Relaxed structures from a DFT study of an N vacancy near the interface of amorphous Al2O3 on amorphous Si3N4

They can include metastable forms and reference structures, such as a clean host or a free molecule. Learned potentials proposed many of the starting structures, and made any amorphous part.

A periodic cell (Al104N143O156Si108, charge +2, net moment 1 μB), relaxed in HSE06:
511
Lattice="11 11 0 -11 11 0 0 0 22.616" pbc="T T T"
Si 0.859 6.217 0.131
O -4.679 13.758 0.133
O 0.085 4.763 0.204
Si -5.287 12.146 0.243
O 0.05 15.737 0.236
Si 0.92 17.197 0.159
N 4.438 4.905 0.28
Si 5.944 12.148 0.268
N 6.687 13.694 0.252
N 4.562 15.841 0.277
N -0.285 1.918 0.402
N 0.077 10.29 0.353
N 0.112 21.212 0.436
O 0.023 7.569 0.457
N -0.217 12.956 0.476
O 0.022 18.488 0.515
Al 2.021 9.919 0.584
Si -0.861 8.914 0.706
Si -0.865 19.858 0.713
N 2.233 3.251 0.802
Al -9.004 9.902 0.757
N 2.328 14.236 0.812
Si 6.044 15.217 0.768
Si -5.098 15.299 0.756
Al -2.212 2.372 0.963
O -2.425 11.61 1.031
O 8.642 11.551 1.125
Si -7.9 12.768 1.093
Si 3.237 12.751 1.057
Al -1.983 13.335 1.107
N 2.151 6.071 1.196
N 2.037 11.605 1.212
N 2.223 17.02 1.193
Si 3.079 4.647 1.317
N -9.072 11.615 1.345
Si 3.202 15.621 1.303
Si 3.277 7.348 1.374
N 6.908 9.132 1.373
N -4.12 9.21 1.365
Si 3.323 18.323 1.412
Si 0.256 0.641 1.515
Si 0.397 11.631 1.479
N -2.193 6.05 1.661
N -2.218 16.99 1.671
N 6.129 11.587 1.84
N -4.931 11.68 1.812
N 2.48 8.751 1.926
N -8.508 8.682 2.016
Si 7.537 10.675 2
Si -3.518 10.759 1.97
N -4.538 4.687 2.343
N -1.485 9.005 2.252
N -4.603 15.642 2.325
N -1.492 19.96 2.265
N -6.289 7.014 2.386
N 4.664 7.013 2.354
Si -5.132 8.375 2.513
Si 5.842 8.351 2.497
N -6.984 12.909 2.535
N 4.066 12.874 2.544
Si -2.317 7.495 2.622
Si -2.364 18.47 2.613
N -2.153 3.173 2.681
Si -2.823 4.756 2.67
N -2.167 14.162 2.725
Si -2.885 15.73 2.678
N 3.644 4.511 2.984
Si 4.92 11.399 3.046
N 3.713 15.489 2.981
N -6.163 9.616 3.095
N 4.814 9.595 3.087
N -0.037 11.32 3.1
Si -6.144 11.431 3.058
N -0.079 0.297 3.153
Si 5.067 5.483 3.174
Si 5.129 16.473 3.174
N 7.061 7.449 3.306
N -3.893 7.507 3.317
Si 3.163 9.32 3.41
Si -7.8 9.294 3.455
Si 9.709 10.101 3.603
Si -1.291 10.153 3.571
N -2.891 10.84 3.6
N 8.104 10.75 3.651
Si 3.39 13.938 3.72
Si -7.65 13.955 3.728
N -8.12 10.968 3.888
N 2.842 10.97 3.879
N 1.673 2.51 3.974
Si -9.662 11.835 4.047
N 1.694 13.526 3.961
N 0.363 4.941 4.139
N -1.515 7.227 4.056
Si 1.338 11.86 4.065
N 0.334 15.935 4.119
N -1.587 18.2 4.072
Si -2.135 3.113 4.44
N -2.561 4.987 4.446
N -5.384 11.747 4.539
Si -2.137 14.128 4.484
N -2.605 15.96 4.455
N 5.622 11.705 4.554
Si -0.845 5.837 4.705
Si -3.745 6.461 4.695
Si -0.87 16.827 4.703
Si -3.766 17.45 4.703
N -5.282 5.667 4.786
N -5.315 16.657 4.778
Si 0.703 3.577 4.983
Si 7.23 11.436 4.979
Si -3.778 11.463 4.965
Si 0.715 14.588 4.976
N -8.223 8.803 5.103
N 2.751 8.802 5.078
N -0.965 9.533 5.144
N -0.945 20.481 5.168
N -3.316 13.203 5.303
N 7.685 13.195 5.285
N -6.98 13.805 5.344
N 4.038 13.792 5.343
N -0.768 2.802 5.499
N -0.755 13.81 5.509
Si -1.668 8.004 5.6
Si -8.258 10.497 5.59
Si 2.726 10.494 5.577
Si -1.691 18.98 5.623
N -9.819 11.223 5.667
N 1.17 11.249 5.676
Si -6.104 12.41 5.899
Si 4.901 12.388 5.898
N -3.368 7.5 5.981
N -3.393 18.487 5.995
N -0.746 6.708 6.217
N -0.756 17.682 6.22
N -3.783 10.326 6.323
N 7.219 10.313 6.348
Si 5.194 5.537 6.413
Si -0.12 10.431 6.352
Si 5.215 16.536 6.416
Si -0.107 21.408 6.355
N 1.494 3.73 6.515
Si 2.947 7.838 6.457
N 1.51 14.735 6.505
Si 2.96 18.834 6.474
N -7.173 11.29 6.614
N 3.813 11.285 6.609
Si 3.163 3.449 6.696
N -6.363 7.243 6.715
N 4.624 7.246 6.706
Si 3.18 14.445 6.689
Si -3.821 13.915 6.82
Si 7.185 13.903 6.808
N -1.252 11.52 7.046
N 9.757 11.502 7.041
N 3.799 15.961 7.043
N 3.784 4.962 7.05
Si -3.819 8.685 7.078
Si 7.173 8.679 7.093
Si -0.959 2.169 7.17
N 1.844 6.739 7.225
N 6.055 12.638 7.179
N -4.95 12.651 7.182
Si -0.956 13.181 7.183
N 1.851 17.734 7.225
N -4.719 15.392 7.253
N 6.29 15.382 7.255
Si -2.629 10.707 7.533
Si 8.383 10.69 7.544
Si 0.168 6.514 7.576
N -2.203 9.008 7.645
N 0.447 9.429 7.613
Si 0.173 17.503 7.575
N 0.454 20.414 7.624
N 8.799 8.984 7.656
N -2.376 2.873 7.822
N -7.804 8.986 7.825
N 3.183 8.989 7.813
N -2.375 13.89 7.824
Si 0.874 3.929 8.137
N -7.506 13.528 8.121
N 3.5 13.526 8.119
Si 0.891 14.925 8.131
Si 2.931 5.844 8.24
Si -6.437 8.004 8.235
Si 4.549 8.006 8.227
Si -7.471 11.835 8.213
Si 3.529 11.832 8.211
Si 2.945 16.84 8.236
N 0.254 2.383 8.473
N -0.311 5.077 8.465
N 0.266 13.384 8.472
N -0.298 16.065 8.464
N -4.812 8.439 8.557
N 6.174 8.437 8.56
Si -0.836 8.866 8.613
Si -9.167 9.647 8.628
Si 1.826 9.653 8.623
Si -0.83 19.848 8.622
N -8.952 11.317 8.809
N 2.05 11.321 8.816
Si -4.735 12.12 8.819
Si 6.27 12.108 8.817
N -0.324 7.372 8.975
N -3.386 11.047 9.038
N 7.625 11.04 9.047
Si -4.967 15.074 9.026
Si 6.039 15.063 9.028
N -0.314 18.355 8.981
N 2.147 4.601 9.07
N 2.16 15.599 9.066
N 3.818 6.894 9.381
N -6.229 11.482 9.367
N 4.773 11.477 9.365
N 3.829 17.888 9.383
Si -2.711 3.242 9.479
Si -2.712 14.256 9.48
Si 3.26 3.429 9.589
N -3.497 4.809 9.585
N 6.701 13.548 9.565
N -4.3 13.56 9.564
Si 3.269 14.427 9.59
N -3.502 15.822 9.58
Si 1.188 1.533 9.671
Si 1.191 12.536 9.68
Si -0.423 6.031 9.948
N -1.085 9.796 9.969
N -6.337 15.314 9.995
N 4.672 15.308 10.004
Si -0.408 17.012 9.953
N -1.081 20.777 9.978
Si -4.803 8.443 10.294
Si 6.186 8.444 10.296
N 1.608 9.154 10.259
N 1.614 20.146 10.262
Si -2.615 10.336 10.43
Si 8.39 10.323 10.437
N 2.343 2.44 10.625
N 2.347 13.446 10.629
Al -7.926 8.117 10.698
Al 3.068 8.122 10.695
N -1.657 3.064 10.822
O -4.7 6.754 10.847
O 6.297 6.755 10.847
N -1.648 14.08 10.814
Si -3.338 5.741 10.904
O -1.788 6.182 10.925
N -6.295 9.105 10.851
N 4.698 9.11 10.853
Si -6.412 10.85 10.932
Si 4.59 10.854 10.938
Si -3.338 16.745 10.903
O -1.776 17.154 10.933
N 0.28 0.831 10.967
Al 4.567 5.81 11.032
Si 0.301 10.051 10.952
N 0.274 11.841 10.975
Al 4.57 16.809 11.036
Si 0.309 21.044 10.954
O 0.71 5.903 11.062
O 0.717 16.88 11.075
N 7.473 9.049 11.206
N -3.523 9.056 11.205
Si -1.152 1.594 11.562
Si -1.162 12.608 11.562
N -2.351 11.443 11.665
N 8.668 11.421 11.677
O 3.44 6.904 11.941
O -7.734 11.093 11.934
O 3.434 17.896 11.943
O 3.276 11.113 11.952
N -5.32 11.426 12.116
N 5.695 11.429 12.113
Al -8.36 12.746 12.306
Al 2.648 12.767 12.316
Al -1.782 4.004 12.413
O -3.342 4.98 12.445
O -0.004 9.598 12.43
Al -1.762 15.03 12.4
O -3.339 15.982 12.442
O 0.013 20.601 12.437
O 4.958 5.154 12.794
Al 0.919 5.782 12.758
O 4.954 16.175 12.822
Al 0.937 16.782 12.775
Al -3.649 11.295 12.885
Al 7.364 11.29 12.891
Al -3.705 8.458 12.979
Al 7.292 8.456 12.981
O -7.022 13.748 13.089
O 3.993 13.76 13.099
O -1.167 2.324 13.183
O -1.201 13.336 13.181
O 1.963 4.42 13.337
O -0.456 4.707 13.263
O -0.443 15.708 13.286
Al -6.292 10.217 13.355
Al 4.731 10.244 13.371
Al -5.664 12.731 13.429
Al 5.368 12.756 13.412
O 1.976 15.43 13.386
Al -6.704 7.229 13.481
O -4.838 7.235 13.488
O 6.158 7.229 13.488
Al 4.296 7.257 13.472
O 1.419 1.684 13.708
O 1.114 7.174 13.699
Al -1.069 9.717 13.713
O 1.42 12.711 13.718
O 1.121 18.173 13.718
Al -1.069 20.701 13.708
Al -4.509 5.489 13.829
O -2.133 8.269 13.822
Al -4.523 16.478 13.811
O -2.124 19.244 13.798
Al 0.597 3.34 13.9
Al 3.658 4.393 13.908
O -7.074 8.838 13.922
O 3.936 8.864 13.916
O -4.392 9.841 13.9
O 6.62 9.842 13.91
O -3.933 12.756 13.944
O 7.101 12.777 13.906
Al 0.607 14.36 13.952
Al 3.675 15.392 13.952
O -2.265 10.898 14.242
O 8.746 10.889 14.255
O -6.527 11.549 14.47
O 4.553 11.582 14.491
O 3.803 6.147 14.759
Al -2.2 12.702 14.819
Al 8.797 12.7 14.829
O 3.802 17.151 14.799
O 0.259 9.845 14.909
O 0.248 20.82 14.914
Al 0.878 8.178 15.007
Al -10.027 11.503 15.031
Al 0.995 11.521 15.038
Al 0.86 19.157 15.038
O -3.144 5.978 15.11
O -3.143 16.94 15.099
O -5.047 15.265 15.156
O 5.961 15.28 15.177
Al -2.184 7.425 15.415
Al -2.186 18.392 15.389
O -2.27 3.406 15.499
Al -3.547 10.247 15.545
O -2.244 14.386 15.548
O 3.364 3.675 15.642
Al 7.475 10.233 15.572
O -0.506 1.24 15.713
O 0.527 3.569 15.68
O -0.519 12.256 15.679
O 0.534 14.565 15.743
O 3.389 14.655 15.681
O -0.474 7.381 15.968
O 2.383 11.084 16.018
O -0.484 18.314 15.977
O -8.694 11.099 16.095
Al -3.528 4.576 16.205
Al 3.108 6.728 16.229
O 2.217 8.246 16.152
Al -6.784 11.226 16.173
Al 4.274 11.247 16.188
Al -3.537 15.532 16.176
O 2.175 19.244 16.213
O 8.126 8.736 16.336
Al 3.107 17.746 16.266
O -2.861 8.796 16.372
O -2.838 11.814 16.434
O 8.155 11.849 16.417
O -4.985 10.648 16.48
O 6.042 10.62 16.528
Al -6.078 14.44 16.463
Al 4.96 14.447 16.511
O 1.756 5.663 16.625
Al -0.95 3.548 16.651
Al 1.952 3.905 16.673
Al -0.945 14.495 16.735
Al 1.981 14.9 16.713
O 1.776 16.656 16.681
O -6.141 12.736 16.831
O 4.916 12.738 16.892
Al 0.153 6.253 17.17
Al 2.353 9.692 17.189
Al -4.41 12.286 17.233
Al 0.155 17.227 17.212
O -1.252 5.172 17.342
Al -8.722 9.696 17.26
Al -1.081 11.76 17.32
Al 6.65 12.315 17.313
O -4.181 14.124 17.327
Al 9.906 11.769 17.356
O 6.824 14.194 17.385
O -1.21 16.105 17.456
O -4.212 5.67 17.593
O 4.178 6.776 17.63
O -7.066 10.085 17.57
O 3.97 10.116 17.593
O -4.169 16.587 17.612
O 4.172 17.811 17.672
O -1.408 2.456 17.972
O 9.546 10.143 18.064
O 0.615 11.701 18.089
O -1.402 13.381 18.061
O -6.437 15.11 18.072
O 4.529 15.109 18.117
Al 5.871 6.898 18.243
Al 8.231 8.87 18.24
Al -2.789 8.997 18.244
O -1.417 10.237 18.204
O 1.479 3.381 18.294
Al -5.137 6.982 18.259
O 6.398 8.528 18.279
O 1.507 14.348 18.339
O 0.471 0.745 18.361
O -4.624 8.632 18.36
O 1.402 9.163 18.531
Al 5.509 10.065 18.481
Al -5.635 10.104 18.587
O 1.307 20.207 18.604
Al -4.672 15.201 18.711
O 0.731 6.419 18.809
O 6.764 11.37 18.836
O -4.393 11.467 18.846
Al 6.286 15.32 18.771
O -2.095 7.478 18.875
O 0.713 17.348 18.867
O -2.066 18.33 18.872
Al 0.18 10.254 19.171
Al 3.65 6.212 19.265
Al 1.416 12.805 19.338
Al 3.67 17.178 19.3
Al -0.057 21.226 19.29
Al 1.449 1.881 19.401
Al -1.829 5.774 19.389
Al -1.759 16.608 19.362
Al -1.808 3.141 19.518
O -3.106 4.462 19.629
Al -7.031 14.355 19.609
O -7.761 12.771 19.677
Al -1.77 13.877 19.725
Al 3.985 14.312 19.671
O -3.077 15.287 19.651
O -0.681 4.459 19.763
Al 1.252 7.784 19.843
O 3.195 12.685 19.773
Al 1.07 4.79 19.91
O 2.912 4.786 19.925
O -5.624 6.134 19.854
O 5.333 6.156 19.856
O -0.663 15.271 19.875
Al 1.093 15.721 19.949
Al 1.247 18.761 19.855
O 3.07 7.711 19.953
O 2.938 15.749 19.976
O 3.063 18.675 19.992
O 8.007 9.379 20.112
O 4.706 10.118 20.099
O -6.505 10.158 20.142
O -2.971 9.591 20.159
O -5.349 14.394 20.187
O 5.678 14.377 20.21
Al 7.919 11.251 20.295
Al -3.369 11.36 20.31
O -0.144 8.836 20.354
O 8.124 13.064 20.373
O -0.161 19.71 20.41
O 9.788 11.213 20.453
O 0.795 11.467 20.456
Al -1.783 8.206 20.605
O -1.748 12.175 20.596
Al -1.799 19.054 20.618
O -9.609 11.518 20.707
O 1.025 3.14 20.914
Al 3.71 11.351 20.931
Al -7.717 11.335 20.95
O 1.124 14.093 20.981
O 1.136 6.323 21.14
O -1.886 6.469 21.093
Al 4.118 8.694 21.089
O -1.84 17.294 21.108
Al -6.919 8.691 21.158
Al 7.241 14.401 21.222
Al -3.88 14.568 21.243
O 1.162 17.246 21.177
O -5.079 8.108 21.452
O 5.905 8.067 21.491
Al -0.077 0.504 21.701
O 2.885 9.893 21.684
Al -0.416 11.633 21.695
Al 5.283 6.347 21.813
O -4.365 11.148 21.809
O 6.797 11.059 21.811
Al -5.65 6.337 21.854
O -8.132 9.758 21.889
O -4.134 5.277 22.217
Al 7.083 9.21 22.162
Al -3.946 9.251 22.174
O -4.247 16.173 22.161
O -2.184 3.739 22.259
O -2.134 8.8 22.279
O -2.127 19.681 22.291
O 3.842 7.5 22.437
N -6.897 12.222 22.408
N 4.309 12.244 22.41
O -2.33 14.583 22.388
Al -2.24 5.483 22.526
O -7.069 7.443 22.484
Si 0.751 3.261 22.564
Si 0.855 14.242 22.596
Al -1.895 16.331 22.601
